Relaxed structures: amorphous Fe67P23Ge10

A learned potential made each cell by melting and quenching, and DFT then relaxed it at 0 K.

A cell of the glass, with its volume free (Fe65Ge10P22), relaxed in r2SCAN:
97
Lattice="10.574 0 0 0 10.574 0 0 0 10.574" pbc="T T T"
P 8.977 4.903 0.041
Fe 0.761 4.526 0.098
Fe 7.714 6.739 0.133
Fe 0.44 2.171 0.194
Fe 7.016 3.799 0.245
Fe 2.708 0.763 0.431
Fe 0.294 10.317 0.495
Fe 5.994 8.639 0.765
P 4.819 0.173 0.871
Ge 9.624 8.361 0.948
Ge 3.833 7.515 1.059
P 9.318 1.102 1.299
Ge 1.396 6.562 1.34
Fe 5.735 5.609 1.448
Fe 6.907 0.989 1.466
P 2.326 2.836 1.459
Fe 3.373 4.881 1.534
Fe 4.738 2.755 1.643
Fe 9.347 3.426 1.733
Fe 9.658 6.106 1.702
P 1.801 9.911 2.063
P 7.105 7.347 2.277
Fe 0.884 1.447 2.572
Fe 0.982 4.219 2.644
Ge 7.028 3.407 2.712
Fe 5.612 9.899 2.82
Fe 3.525 0.797 2.858
Fe 10.095 9.96 2.89
Fe 2.542 8.005 3.14
Fe 8.713 1.689 3.335
Fe 4.919 7.169 3.296
Fe 5.006 4.46 3.512
Fe 8.969 7.766 3.506
P 9.527 5.222 3.677
Fe 0.703 6.525 3.671
Ge 7.789 10.094 3.764
Ge 2.857 5.6 3.926
Fe 7.32 5.738 3.968
P 4.11 2.584 4.116
Fe 6.136 1.436 4.185
P 10.526 2.754 4.165
P 4.123 9.236 4.35
Fe 1.988 10.086 4.42
P 0.353 8.489 4.534
Fe 1.986 2.112 4.839
Fe 10.391 0.55 4.98
Fe 8.635 3.627 4.977
P 5.524 5.536 5.347
Fe 0.921 4.534 5.412
Fe 6.021 9.777 5.498
Fe 9.519 6.448 5.598
Fe 4.258 7.287 5.646
Ge 7.233 7.618 5.701
Fe 9.027 9.2 5.67
Fe 8.031 1.115 5.816
Fe 5.946 3.278 5.837
Fe 3.49 4.149 5.767
Fe 4.108 1.162 5.922
Fe 1.809 6.974 5.908
Fe 7.429 5.223 6.489
P 1.924 0.573 6.579
Fe 10.326 2.49 6.642
Fe 0.735 9.193 6.651
Fe 3.279 9.233 6.666
Fe 2.258 2.74 7.225
P 7.987 3.02 7.168
P 9.624 0.207 7.267
Fe 6.135 1.484 7.419
Fe 9.711 4.798 7.436
P 0.031 6.981 7.526
P 5.122 10.122 7.514
Fe 4.857 5.272 7.558
Fe 7.589 9.865 7.612
Fe 5.734 8.015 7.655
P 4.435 2.976 7.775
Fe 1.678 5.188 7.795
P 3.592 7.032 7.767
Fe 8.428 7.244 7.853
Fe 3.447 0.753 8.487
Fe 1.758 7.837 8.54
Fe 0.773 0.973 8.554
P 0.681 3.307 8.691
Ge 7.114 5.263 8.8
Fe 9.978 9.025 8.881
Fe 9.136 3.228 9.213
P 7.313 8.423 9.385
Fe 3.887 8.867 9.399
Ge 7.409 1.715 9.548
P 1.737 9.81 9.495
Fe 6.008 10.288 9.547
Fe 2.726 3.019 9.745
Fe 5.318 6.826 9.682
Fe 10.452 6.648 9.801
Fe 5.029 1.973 9.911
Fe 2.829 5.987 9.854
Ge 4.774 4.391 10.066
Fe 8.391 10.184 10.393

A cell of the glass, with its volume free (Fe69Ge10P24), relaxed in r2SCAN:
103
Lattice="10.7623 0 0 0 10.7623 0 0 0 10.7623" pbc="T T T"
Ge 10.524 8.23 0.078
Fe 1.575 3.066 0.209
Fe 4.439 10.442 0.248
Ge 0.002 1.121 0.279
P 4.491 2.146 0.413
Fe 5.628 6.168 0.404
Fe 2.251 8.841 0.494
Fe 6.578 1.1 0.623
Fe 6.447 8.999 0.594
Ge 1.345 5.805 0.729
Fe 3.589 4.323 0.829
P 4.368 8.178 0.8
Fe 9.778 6.166 1.303
P 7.778 2.956 1.357
P 7.566 6.904 1.399
Fe 10.05 3.518 1.741
Fe 8.847 8.729 1.776
Fe 9.063 1.256 1.909
Fe 0.113 10 1.937
P 2.267 10.667 1.898
Fe 3.212 6.529 2.016
Fe 3.195 1.85 2.066
P 7.531 10.432 2.078
Fe 5.654 2.93 2.367
P 1.533 3.181 2.42
Fe 7.554 4.892 2.374
Fe 0.656 7.675 2.354
Fe 5.31 0.031 2.556
Ge 5.077 5.257 2.709
Fe 5.789 7.677 2.658
Fe 3.1 8.739 2.879
Fe 0.969 5.123 3.217
P 9.584 5.166 3.429
Fe 8.286 7.053 3.518
Fe 0.883 1.126 3.561
Fe 7.153 1.4 3.637
Fe 3.318 3.926 3.809
P 9.831 8.531 3.837
P 4.46 1.894 3.912
Fe 9.315 10.597 3.9
Fe 3.135 0.106 4.001
P 9.525 2.081 3.96
P 1.93 6.941 4.023
Fe 7.215 9.349 4.142
P 6.803 3.688 4.181
P 4.886 9.172 4.218
Fe 4.128 6.894 4.435
Fe 1.087 9.386 4.554
Fe 10.549 6.692 4.985
Fe 8.109 5.249 5.089
Ge 6.525 7.077 5.15
Fe 5.446 0.313 5.261
P 1.609 4.359 5.254
Fe 5.125 4.788 5.256
Fe 10.204 3.807 5.377
Ge 7.749 0.336 5.822
P 1.843 0.596 5.777
Fe 10.372 0.971 5.924
Fe 7.96 2.803 5.924
Fe 3.464 9.394 5.951
Fe 3.752 1.87 6.111
Fe 2.19 7.325 6.215
Fe 9.506 9.404 6.157
Fe 6.147 9.038 6.705
Fe 1.305 2.638 6.759
Fe 3.259 4.44 6.757
Fe 4.72 6.978 6.771
Fe 8.382 7.254 6.868
P 0.031 7.577 7.005
Fe 1.182 9.55 7.018
Ge 5.486 3.165 7.09
P 9.009 4.882 7.113
Fe 6.615 5.401 7.078
Fe 0.746 5.35 7.153
P 4.782 10.755 7.486
Ge 9.821 2.587 7.802
Fe 8.635 0.405 8.014
Fe 2.679 0.538 7.957
P 3.045 6.301 8.053
P 7.856 9.004 8.248
Fe 3.61 8.701 8.301
Fe 7.444 3.467 8.39
Fe 0.196 0.616 8.611
Fe 10.019 8.914 8.636
Ge 2.766 2.769 8.766
Fe 4.659 4.803 8.944
Fe 9.945 6.324 8.878
Fe 1.388 7.542 8.911
Fe 5.785 7.635 9.017
Fe 4.925 1.678 9.065
P 7.101 1.386 9.229
Fe 6.182 10.082 9.184
Fe 1.912 4.861 9.349
P 6.873 5.583 9.263
P 1.672 9.754 9.264
Ge 10.44 4.201 9.966
Fe 8.105 7.542 10.045
Fe 8.847 2.324 10.178
Fe 3.397 6.634 10.247
Fe 2.356 0.809 10.412
Fe 8.727 10.276 10.426
Fe 6.136 3.676 10.639
Fe 8.292 4.843 10.76

A cell of the glass, with its volume free (Fe65Ge10P22), relaxed in r2SCAN:
97
Lattice="10.582 0 0 0 10.582 0 0 0 10.582" pbc="T T T"
Fe 5.999 5.363 0.156
Fe 6.965 1.028 0.297
P 2.421 3.604 0.478
P 6.954 9.289 0.541
Ge 0.632 6.247 0.652
Fe 5.06 7.885 0.683
Fe 9.24 10.463 0.879
Fe 2.651 7.531 1.055
Fe 0.572 8.893 1.066
Fe 3.165 1.54 1.251
Fe 7.011 3.375 1.291
Fe 5.056 10.38 1.251
Ge 8.404 5.548 1.447
P 1.187 0.433 1.508
Ge 9.196 2.297 1.497
Fe 4.445 3.812 1.695
P 4.469 6.002 1.788
P 5.489 1.833 1.966
Fe 6.978 7.522 2.172
Fe 3.005 9.606 2.199
Fe 0.839 2.843 2.358
Fe 2.292 5.297 2.369
Fe 7.403 10.548 2.517
Ge 9.251 8.587 2.601
Fe 10.501 5.061 2.853
Fe 6.37 5.155 2.874
P 3.064 2.978 3.146
Fe 10.021 0.382 3.246
Ge 1.532 7.755 3.168
P 5.381 9.23 3.207
Fe 8.439 3.709 3.379
Fe 4.107 7.441 3.35
Fe 1.934 1.084 3.724
Fe 4.455 0.683 3.804
Fe 6.089 2.915 3.872
Fe 8.676 6.48 3.909
Fe 4.075 4.956 4.128
P 7.998 1.457 4.178
Fe 7.493 9.045 4.351
Fe 1.527 3.858 4.553
Ge 6.326 6.814 4.585
Fe 10.32 8.487 4.762
Fe 2.998 9.379 4.77
Fe 10.222 2.256 4.889
Fe 0.873 6.245 4.929
P 9.634 4.604 5.091
Fe 3.735 2.483 5.195
P 0.699 10.472 5.216
Fe 7.375 4.83 5.521
Fe 5.244 8.728 5.484
Ge 3.319 7.009 5.598
Fe 9.121 0.157 5.665
P 5.371 3.813 5.843
Fe 6.901 1.965 6.161
P 8.586 8.391 6.172
Ge 4.91 0.421 6.343
Fe 2.503 0.508 6.405
Fe 3.073 4.643 6.394
Fe 9.597 6.45 6.484
Fe 1.444 8.31 6.565
P 1.98 2.608 6.705
Fe 0.422 4.154 6.749
Fe 5.313 6.051 6.68
Fe 7.063 9.81 7.012
Fe 8.617 3.501 7.261
Fe 3.746 8.931 7.489
P 8.475 1.026 7.564
Fe 4.221 2.546 7.585
P 0.936 6.174 7.583
P 6.004 8 7.637
Fe 9.959 9.405 7.644
Fe 0.175 1.604 7.793
Ge 7.61 6.032 7.776
Fe 6.281 3.997 7.876
Fe 3.003 6.486 7.956
P 1.715 10.022 8.134
Fe 6.305 1.253 8.464
P 4.368 4.884 8.514
Fe 2.148 3.93 8.713
Fe 2.435 1.512 9.028
Ge 10.303 3.883 9.142
Fe 9.832 6.354 9.124
Fe 1.237 7.927 9.225
Fe 8.106 10.009 9.248
Fe 5.485 9.373 9.316
Fe 8.926 1.888 9.63
P 3.632 7.789 9.565
P 6.867 3.041 9.711
Fe 8.132 4.785 9.723
Fe 0.293 10.523 9.736
P 4.485 0.782 9.852
Fe 4.544 3.056 9.912
P 9.65 8.496 9.889
Fe 7.572 7.284 10.208
Fe 2.871 9.806 10.244
Fe 3.383 5.553 10.393
Fe 0.723 2.163 10.58
